Relaxed structures from a DFT study of randomly placed B atoms on Si sites in MoSi2 (I4/mmm); 5.8 per 100 lattice sites, or 9% of the Si sites

They can include metastable forms, forms that only their symmetry keeps from distorting, and reference structures, such as a clean host or a free molecule. Many lattices were held, and may come from another functional. Learned potentials proposed many of the starting structures, and made any amorphous part.

A periodic cell (11 B, 63 Mo and 115 Si atoms), relaxed in PBEsol with the lattice free:
189
Lattice="-11.0476 4.7346 3.903 6.3156 9.4707 7.8115 1.5766 7.8766 -11.6958" pbc="T T T"
Si 1.56 7.875 -9.065
Si -4.666 10.975 -9.118
Si -1.635 10.971 -9.119
Si 1.564 11.027 -9.083
Mo -0.014 6.299 -7.786
Mo -0.013 9.448 -7.78
Mo -3.15 9.453 -7.784
Mo -6.303 12.6 -7.795
Mo -0.015 12.6 -7.795
Mo 3.153 12.605 -7.793
Si 1.617 7.798 -6.452
Si -7.88 11.025 -6.499
Si 1.555 11.013 -6.499
Si -4.678 14.118 -6.467
Si -1.637 14.119 -6.466
Si 4.789 14.129 -6.462
Si -1.638 7.923 -6.431
Si -4.595 11.035 -6.42
Si -1.71 11.024 -6.42
Si -0.025 9.428 -5.163
Si 3.152 9.449 -5.187
Si -6.277 9.464 -5.174
Si -6.29 12.585 -5.177
Si -0.028 12.586 -5.185
Si 3.147 12.597 -5.182
Si -6.309 15.745 -5.183
Si -3.158 15.751 -5.173
Si -0.002 15.763 -5.184
Si 3.166 15.763 -5.185
Si -3.153 6.315 -5.128
Si -0.02 6.292 -5.145
B -3.161 9.463 -5.049
B -3.166 12.569 -5.044
Mo -1.591 4.747 -3.89
Mo 1.564 7.838 -3.889
Mo -4.694 7.889 -3.888
Mo -7.888 11.027 -3.894
Mo -4.69 11.015 -3.912
Mo -1.619 11.011 -3.91
Mo 1.563 11.019 -3.89
Mo -7.889 14.18 -3.884
Mo -4.722 14.161 -3.9
Mo -1.596 14.168 -3.898
Mo 1.575 14.186 -3.889
Mo 4.745 14.171 -3.903
Mo -1.59 7.823 -3.827
B -3.152 6.288 -2.71
B 0.006 6.281 -2.71
Si -0.016 3.184 -2.614
Si -3.101 9.382 -2.597
Si 3.126 9.446 -2.6
Si -6.363 12.537 -2.568
Si -3.161 12.6 -2.648
Si -0.007 12.591 -2.598
Si 3.145 12.599 -2.583
Si -6.257 15.807 -2.565
Si -3.217 15.822 -2.56
Si 0.005 15.775 -2.593
Si 3.162 15.769 -2.592
Si 6.298 15.776 -2.584
Si -3.225 18.868 -2.556
Si -6.419 9.443 -2.53
Si -0.09 9.357 -2.546
Si -9.354 9.472 -2.52
Si 1.506 4.805 -1.351
Si -1.586 4.964 -1.429
Si -4.65 4.819 -1.348
Si -4.664 7.842 -1.344
Si 1.506 7.818 -1.339
Si -4.727 11.001 -1.31
Si -1.586 11.033 -1.293
Si 4.736 11.048 -1.268
Si -4.74 14.171 -1.295
Si -1.582 14.198 -1.285
Si 1.579 14.196 -1.26
Si 4.732 14.187 -1.259
Si -1.559 17.353 -1.27
Si 1.649 17.408 -1.306
Si 4.686 17.398 -1.292
Si -1.575 20.495 -1.276
B -7.871 7.904 -1.182
B -1.584 7.929 -1.214
B -7.907 11.014 -1.171
Si 1.56 11.018 -1.238
B -4.734 17.342 -1.15
Mo -3.174 3.15 0.008
Mo -0.002 3.164 -0.011
Mo -6.321 6.335 -0.025
Mo -3.133 6.345 -0.033
Mo -0.026 6.335 -0.032
Mo 3.15 6.311 -0.003
Mo -9.455 9.48 -0.015
Mo -6.345 9.459 -0.034
Mo -3.141 9.453 -0.006
Mo -0.002 9.464 0.003
Mo 3.131 9.478 0.016
Mo -6.332 12.593 -0.01
Mo -3.156 12.617 0.011
Mo 0.017 12.599 0.025
Mo 3.128 12.594 0.036
Mo 6.311 12.624 0.025
Mo -6.301 15.779 -0.002
Mo -3.173 15.788 -0.004
Mo 0.017 15.776 0.016
Mo 3.16 15.771 0.018
Mo -3.175 18.913 0
Mo 0.017 18.929 0.018
Si -7.901 7.904 1.242
Si -1.568 7.899 1.242
Si -7.892 11.031 1.24
B 1.566 11.03 1.2
Si -1.587 1.587 1.291
Si -7.87 4.731 1.29
Si -4.724 4.748 1.274
Si -1.595 4.726 1.258
Si 1.565 4.737 1.274
Si -4.738 7.897 1.27
Si 1.571 7.889 1.277
Si -4.74 11.03 1.284
Si -1.572 11.04 1.295
Si 4.661 11.115 1.344
Si -4.744 14.194 1.296
Si -1.553 14.2 1.303
Si -4.737 17.351 1.266
Si -1.563 17.356 1.31
Si 1.663 14.135 1.361
Si 4.674 14.149 1.354
Si 1.654 17.406 1.355
Si -9.457 6.323 2.604
Si -6.316 6.313 2.608
Si -3.145 6.313 2.598
Si -0.016 6.315 2.597
Si 3.149 6.318 2.614
Si -6.332 9.461 2.599
Si -3.142 9.46 2.607
Si 0.072 9.53 2.569
Si 3.086 9.553 2.562
Si -6.33 12.625 2.612
Si -3.15 12.633 2.617
Si 0.087 12.571 2.574
Si 6.326 12.649 2.617
Si -3.159 15.786 2.626
Si 0.044 15.777 2.626
Si -3.173 18.931 2.64
B 3.161 12.648 2.724
Mo -4.73 4.731 3.886
Mo -7.891 7.891 3.902
Mo -4.734 7.889 3.901
Mo -1.575 7.892 3.909
Mo 1.581 7.891 3.901
Mo 4.73 7.9 3.906
Mo -4.737 11.046 3.904
Mo -1.568 11.051 3.904
Mo 1.609 11.081 3.876
Mo 4.721 11.079 3.889
Mo -4.738 14.208 3.911
Mo -1.563 14.207 3.909
Mo 1.618 14.209 3.911
Mo -1.57 17.362 3.907
Si -9.464 6.308 5.19
Si -0.009 6.303 5.188
Si -6.318 9.462 5.197
Si -3.153 9.463 5.197
Si 0.022 9.486 5.188
Si 3.153 9.484 5.185
Si -6.332 12.645 5.201
Si -3.15 12.64 5.199
Si 0.035 12.648 5.194
Si 3.169 12.646 5.164
Si -3.091 15.851 5.242
Si -0.042 15.852 5.235
Si 4.728 7.901 6.517
Si -4.733 11.057 6.522
Si -1.562 11.054 6.517
Si 1.593 11.069 6.543
Si 4.725 11.082 6.512
Si -4.741 14.237 6.51
Si -1.558 14.208 6.519
Mo -6.315 9.465 7.797
Mo -3.154 9.471 7.811
Mo 0.027 9.489 7.816
Mo 3.142 9.49 7.82
Mo 6.311 9.473 7.806
Mo -3.155 12.631 7.809
Mo 0.031 12.621 7.817
Mo -3.136 15.806 7.797
B 1.597 11.077 8.981
Si -1.562 11.058 9.1
Si -4.735 14.218 9.095

A periodic cell (11 B, 63 Mo and 115 Si atoms), relaxed in PBEsol with the lattice free:
189
Lattice="-11.0469 4.7335 3.9112 6.3063 9.4611 7.8111 -1.575 7.879 -11.7115" pbc="T T T"
Si -1.578 7.892 -9.105
Si -7.939 10.979 -9.125
B -4.745 11.048 -8.947
Mo -6.292 9.49 -7.815
Mo -3.174 9.489 -7.817
Mo 0.006 9.467 -7.82
Si -4.74 7.905 -6.521
Si -1.516 7.954 -6.484
Si -10.979 10.992 -6.473
Si -1.528 10.994 -6.485
Si -7.873 11.062 -6.464
Si -4.778 11.105 -6.52
Si -7.74 14.178 -6.432
Si -4.862 14.197 -6.437
Si -3.146 6.317 -5.202
Si 0.011 6.305 -5.207
Si -6.317 9.489 -5.205
Si -3.165 9.483 -5.21
Si -9.444 12.629 -5.195
Si -3.168 12.634 -5.217
Si -0.004 12.63 -5.205
B -9.466 9.475 -5.095
B 0.011 9.451 -5.073
B -6.313 12.64 -5.077
B -6.304 15.755 -5.066
Mo -1.581 4.722 -3.908
Mo -7.905 7.904 -3.916
Mo -4.734 7.888 -3.903
Mo -1.56 7.901 -3.923
Mo -11.027 11.031 -3.912
Mo -1.56 11.023 -3.921
Mo 1.56 11.018 -3.924
Mo -7.891 11.053 -3.93
Mo -4.747 11.066 -3.918
Mo -7.85 14.199 -3.928
Mo -4.765 14.206 -3.936
Mo -1.581 14.2 -3.908
Mo 1.566 14.198 -3.908
Mo 1.564 17.344 -3.89
Mo -1.599 17.368 -3.84
Si -9.46 9.476 -2.665
Si -6.316 12.622 -2.669
Si -6.309 15.788 -2.656
Si -0.013 3.129 -2.611
Si -6.317 6.307 -2.608
Si -3.151 6.305 -2.607
Si 0.013 6.31 -2.612
Si -6.318 9.476 -2.617
Si -3.155 9.47 -2.617
Si 0.008 9.45 -2.643
Si -3.153 12.621 -2.623
Si -0.003 12.614 -2.617
Si 3.148 12.615 -2.621
Si -9.517 12.682 -2.579
Si -9.519 15.718 -2.577
Si -3.167 15.773 -2.618
Si -0.02 15.786 -2.616
Si 3.157 15.777 -2.621
Si -4.737 4.716 -1.273
Si -1.579 4.729 -1.28
Si -11.047 7.879 -1.29
Si -7.894 7.885 -1.286
Si -4.726 7.88 -1.279
Si -1.57 7.879 -1.279
Si 1.586 7.862 -1.254
Si -4.734 11.048 -1.292
Si -1.565 11.018 -1.284
Si 1.574 11.018 -1.284
Si -7.904 11.055 -1.301
Si -7.874 14.198 -1.299
Si -4.742 14.196 -1.3
Si -1.585 14.198 -1.286
Si 1.569 14.201 -1.289
Si -7.895 17.346 -1.3
Si -4.672 17.416 -1.325
Si -1.634 17.429 -1.324
Si 1.564 17.358 -1.291
Si -4.68 20.449 -1.31
Mo -3.161 3.144 -0.022
Mo -0.005 3.148 -0.004
Mo -9.465 6.301 0.002
Mo -6.308 6.303 0.004
Mo -3.152 6.312 0.01
Mo 0.019 6.317 0.019
Mo 0.025 9.423 -0.002
Mo 3.137 9.429 0.013
Mo -9.466 9.459 0.01
Mo -6.312 9.463 -0.017
Mo -3.153 9.459 0.007
Mo -9.478 12.631 -0.018
Mo -6.313 12.611 0.008
Mo -3.154 12.6 0.006
Mo -0.003 12.6 0.01
Mo 3.144 12.601 0.005
Mo -6.309 15.777 0.008
Mo -3.161 15.774 0.008
Mo -0.013 15.778 0.011
Mo 3.155 15.776 0.009
Mo -6.318 18.93 0.004
Mo -3.153 18.934 0.025
B 1.603 7.856 1.165
Si -1.636 1.638 1.323
Si -7.872 4.72 1.299
Si -4.671 4.654 1.348
Si -1.642 4.68 1.339
Si 1.578 4.721 1.287
Si -7.817 7.944 1.342
Si -4.788 7.932 1.341
Si -1.501 7.944 1.348
Si -1.498 10.936 1.35
Si -7.835 10.979 1.337
Si -4.789 10.965 1.337
Si -7.896 14.183 1.296
Si -4.733 14.187 1.294
Si -1.584 14.184 1.297
Si 1.567 14.186 1.297
Si 4.732 14.19 1.29
Si -4.685 17.41 1.329
Si -1.633 17.423 1.33
Si 1.499 10.921 1.355
Si -0.015 3.171 2.616
Si -9.454 6.309 2.619
Si -6.297 6.288 2.627
Si -3.142 6.326 2.626
Si 0.056 6.383 2.57
Si 3.074 6.378 2.561
Si -3.154 9.45 2.63
Si 3.082 9.393 2.603
Si -9.462 9.454 2.623
Si -6.317 12.601 2.62
Si -3.151 12.569 2.611
Si -0.006 12.588 2.626
Si 3.13 12.577 2.615
Si -6.311 15.771 2.615
Si -3.159 15.772 2.613
Si -0.017 15.78 2.609
Si -6.317 18.926 2.618
B -6.31 9.444 2.76
B -0.028 9.468 2.891
Mo -11.043 4.733 3.907
Mo -7.88 4.738 3.913
Mo -4.72 4.716 3.887
Mo -1.596 4.732 3.896
Mo 1.577 4.742 3.897
Mo -7.86 7.901 3.895
Mo -4.75 7.9 3.89
Mo -1.543 7.924 3.913
Mo 1.539 7.944 3.908
Mo -7.884 11.026 3.908
Mo -4.755 11.009 3.901
Mo -1.55 10.986 3.919
Mo 1.547 10.966 3.919
Mo 4.697 11.001 3.914
Mo -4.734 14.178 3.913
Mo -1.584 14.176 3.913
Mo 1.569 14.18 3.907
Mo -4.727 17.356 3.901
B -0.003 9.452 4.905
B 3.122 9.456 5.054
Si -9.456 6.311 5.201
Si -0.012 6.322 5.184
Si 3.128 6.328 5.187
Si -6.276 9.414 5.208
Si -6.323 12.601 5.206
Si -3.147 12.568 5.212
Si 0.004 12.574 5.216
Si 3.131 12.581 5.21
Si -6.337 15.745 5.21
Si -3.161 15.765 5.202
Si -3.223 9.384 5.251
Si 1.545 8.054 6.413
Si 1.551 10.896 6.447
Si -7.865 7.89 6.511
Si 4.658 7.947 6.477
Si -1.512 7.961 6.478
Si -4.753 11.023 6.526
Si -1.532 10.962 6.523
Si 4.665 10.963 6.484
Si -4.737 14.176 6.53
Si -1.576 14.167 6.53
Mo -6.311 9.453 7.801
Mo -3.161 9.465 7.81
Mo -6.348 12.629 7.822
Mo -3.139 12.58 7.826
Mo -0.02 12.583 7.825
B -1.562 11.037 8.991
Si -4.75 11.045 9.106
Si 1.625 11.103 9.137
Si -4.732 14.171 9.113

A periodic cell (11 B, 63 Mo and 115 Si atoms), relaxed in PBEsol with the lattice free:
189
Lattice="-4.7354 -4.7415 11.7125 -9.4652 9.4664 -0.0046 -6.3087 -9.4611 -7.7973" pbc="T T T"
Si -7.856 -7.865 -6.523
Si -11.027 -4.726 -6.516
Si -14.219 -1.572 -6.512
Si -9.437 -6.293 -5.195
Si -6.276 -6.302 -5.202
Si -12.629 -3.15 -5.19
Si -9.452 -3.149 -5.201
Si -15.756 0.025 -5.193
Si -12.629 0.02 -5.195
Mo -11.036 -7.881 -3.903
Mo -7.874 -7.882 -3.893
Mo -11.041 -4.723 -3.897
Mo -7.855 -4.711 -3.917
Mo -4.724 -4.731 -3.935
Mo -17.347 -1.572 -3.901
Mo -14.206 -1.577 -3.918
Mo -11.046 -1.573 -3.903
Mo -7.863 -1.595 -3.92
Mo -14.17 1.608 -3.906
Mo -11.071 1.597 -3.916
Si -6.273 -3.153 -2.658
Si -9.461 -9.464 -2.586
Si -12.62 -6.305 -2.602
Si -9.455 -6.311 -2.6
Si -6.284 -6.307 -2.613
Si -9.458 -3.151 -2.615
Si -3.077 -3.242 -2.592
Si -15.737 -3.096 -2.572
Si -12.694 -3.088 -2.569
Si -15.702 -0.052 -2.562
Si -12.69 -0.044 -2.578
Si -9.476 0.013 -2.621
Si -6.298 -0.006 -2.62
Si -12.568 3.221 -2.615
Si -9.569 3.237 -2.589
Si -4.642 -1.54 -1.35
Si -7.87 -7.901 -1.266
Si -14.212 -4.725 -1.28
Si -11.053 -4.725 -1.287
Si -7.871 -4.735 -1.291
Si -4.719 -4.726 -1.29
Si -17.351 -1.559 -1.259
Si -11.052 -1.57 -1.293
Si -7.866 -1.581 -1.299
Si -1.621 -1.507 -1.342
Si -4.653 1.521 -1.338
Si -14.181 1.599 -1.285
Si -11.066 1.585 -1.294
Si -7.905 1.595 -1.303
Si -7.908 4.736 -1.305
Si -11.035 -7.887 -1.225
B -14.221 -1.564 -1.145
B -11.047 4.742 -0.936
Mo -12.599 -9.451 0.022
Mo -9.488 -9.446 0.039
Mo -12.61 -6.318 0.016
Mo -9.474 -6.324 0.017
Mo -6.301 -6.316 0.01
Mo -9.465 -3.154 -0.001
Mo -6.292 -3.16 0.001
Mo -3.107 -3.192 -0.005
Mo -15.772 -3.134 -0.003
Mo -12.643 -3.133 -0.009
Mo -15.755 -0.01 -0.008
Mo -12.642 -0.009 -0.009
Mo -9.474 0.01 -0.003
Mo -6.301 0.002 -0.01
Mo -3.142 -0.002 0.002
Mo -12.579 3.203 0.008
Mo -9.515 3.197 -0.004
Mo -6.312 3.158 -0.01
Mo -9.508 6.282 -0.013
B -11.03 4.756 1.062
B -11.032 -7.913 1.236
Si -14.189 -7.889 1.304
Si -7.884 -4.754 1.298
Si -4.649 -4.805 1.34
Si -17.424 -4.659 1.338
Si -14.207 -4.735 1.304
Si -11.048 -4.739 1.296
Si -14.227 -1.566 1.258
Si -11.053 -1.57 1.29
Si -7.879 -1.579 1.288
Si -4.709 -1.605 1.282
Si -1.563 -1.572 1.277
Si -14.135 1.648 1.337
Si -7.911 1.596 1.286
Si -4.72 1.586 1.276
Si -11.128 1.658 1.333
Si -7.901 4.738 1.278
Si -10.912 -11.044 1.389
Si -7.943 -7.979 1.35
Si -17.502 -1.56 1.408
Si -12.515 -9.431 2.571
Si -12.553 -6.38 2.586
Si -9.513 -6.399 2.574
Si -15.787 -6.294 2.615
Si -6.331 -6.341 2.614
Si -12.642 -3.158 2.614
Si -9.464 -3.172 2.614
Si -6.292 -3.185 2.605
Si -3.078 -3.237 2.559
Si -15.796 -3.128 2.625
Si -12.646 -0.007 2.608
Si -9.484 0.02 2.601
Si -6.302 -0.001 2.603
Si -3.142 -0.004 2.604
Si -9.561 3.231 2.555
Si -6.317 3.16 2.605
Si -9.552 6.235 2.564
B -9.441 -9.489 2.729
Si -15.777 -0.009 2.657
B -12.649 3.135 2.723
B -18.937 -3.132 2.753
Mo -11.02 -14.174 3.896
Mo -10.992 -11.053 3.883
Mo -14.178 -11.039 3.908
Mo -14.187 -7.892 3.906
Mo -10.999 -7.932 3.86
Mo -7.888 -7.936 3.908
Mo -7.894 -4.755 3.902
Mo -4.717 -4.762 3.886
Mo -17.382 -4.709 3.895
Mo -14.201 -4.737 3.906
Mo -11.041 -4.747 3.906
Mo -14.222 -1.565 3.924
Mo -11.049 -1.582 3.903
Mo -7.889 -1.582 3.901
Mo -4.727 -1.588 3.901
Mo -17.369 -1.546 3.909
Mo -14.202 1.578 3.898
Mo -11.073 1.591 3.882
Mo -7.898 1.582 3.897
Mo -11.073 4.709 3.898
Mo -7.899 4.735 3.896
Si -9.452 -9.482 5.216
Si -12.524 -9.412 5.221
Si -12.534 -6.398 5.222
Si -9.513 -6.416 5.237
Si -15.777 -6.3 5.192
Si -6.329 -6.33 5.194
Si -12.643 -3.164 5.199
Si -9.458 -3.182 5.202
Si -6.311 -3.181 5.198
Si -3.152 -3.159 5.191
Si -18.865 -3.082 5.2
Si -15.865 -3.072 5.238
B -15.83 -0.028 5.152
Si -12.645 -0.001 5.191
Si -9.475 0.002 5.19
Si -6.299 0.003 5.195
Si -12.638 3.146 5.151
Si -9.482 3.159 5.179
Si -7.845 -7.967 6.464
Si -4.738 -4.756 6.523
Si -14.206 -4.729 6.505
Si -11.034 -4.75 6.52
Si -11.053 -1.591 6.516
Si -7.875 -1.585 6.522
Si -4.739 -1.584 6.538
Si -14.272 -1.539 6.47
Si -14.266 1.525 6.471
Si -11.07 1.583 6.509
Si -7.886 1.577 6.518
Si -11.053 4.733 6.506
B -11.011 -7.9 6.641
Si -7.892 -4.763 6.562
B -17.352 -1.575 6.592
Mo -15.816 -0.038 7.696
Mo -9.451 -6.336 7.805
Mo -6.331 -6.308 7.824
Mo -12.633 -3.157 7.807
Mo -9.444 -3.179 7.822
Mo -6.322 -3.181 7.821
Mo -3.158 -3.152 7.801
Mo -12.638 -0.009 7.803
Mo -9.469 -0.007 7.801
Mo -12.643 3.142 7.808
Mo -9.478 3.153 7.806
B -7.87 -4.764 8.967
Si -4.68 -4.681 9.134
Si -11.046 -1.594 9.098
Si -7.853 -1.575 9.103
Si -14.315 1.493 9.123
Si -11.066 1.579 9.094
Si -6.338 -3.197 10.378
Si -9.454 -0.012 10.412
Si -12.654 3.141 10.403
Mo -11.052 1.573 11.703
